Relaxed crystal structures

LaGeBO5 (P31), relaxed in r2SCAN+rVV10:
{"group": "P3_1", "cell": {"a": 6.99, "c": 6.855}, "sites": [["La", "3a", 0.0016, 0.4117, 0], ["Ge", "3a", 0.4222, 0.0071, 0.1673], ["B", "3a", 0.0143, 0.8989, 0.9749], ["O", "3a", 0.0122, 0.0564, 0.1116], ["O", "3a", 0.1379, 0.6136, 0.6734], ["O", "3a", 0.1556, 0.3489, 0.3466], ["O", "3a", 0.3278, 0.143, 0.3263], ["O", "3a", 0.5497, 0.3898, 0.6552]]}

La2GeS (I41/amd), relaxed in r2SCAN+rVV10:
{"group": "I4_1/amd", "origin": 2, "cell": {"a": 6.062, "c": 12.199}, "sites": [["La", "8e", 0, 0.25, 0.1268], ["Ge", "4a", 0, 0.75, 0.125], ["S", "4b", 0, 0.25, 0.375]]}

La2AsS (R-3m), relaxed in r2SCAN+rVV10:
{"group": "R-3m", "cell": {"a": 4.273, "c": 20.749}, "sites": [["As", "3a", 0, 0, 0], ["S", "3b", 0, 0, 0.5], ["La", "6c", 0, 0, 0.2493]]}

Ca2LaGeN (P4/mmm), relaxed in r2SCAN+rVV10:
{"group": "P4/mmm", "cell": {"a": 4.785, "c": 4.998}, "sites": [["Ca", "2e", 0, 0.5, 0.5], ["La", "1a", 0, 0, 0], ["Ge", "1c", 0.5, 0.5, 0], ["N", "1b", 0, 0, 0.5]]}

La5Ge3N (Pnma), relaxed in r2SCAN+rVV10:
{"group": "Pnma", "cell": {"a": 6.84, "b": 15.473, "c": 8.926}, "sites": [["La", "4c", 0.2476, 0.25, 0.0268], ["La", "8d", 0.0025, 0.0842, 0.7263], ["La", "8d", 0.2312, 0.6385, 0.86], ["Ge", "4c", 0.261, 0.25, 0.6555], ["Ge", "8d", 0.2259, 0.046, 0.0459], ["N", "4c", 0.0096, 0.25, 0.242]]}
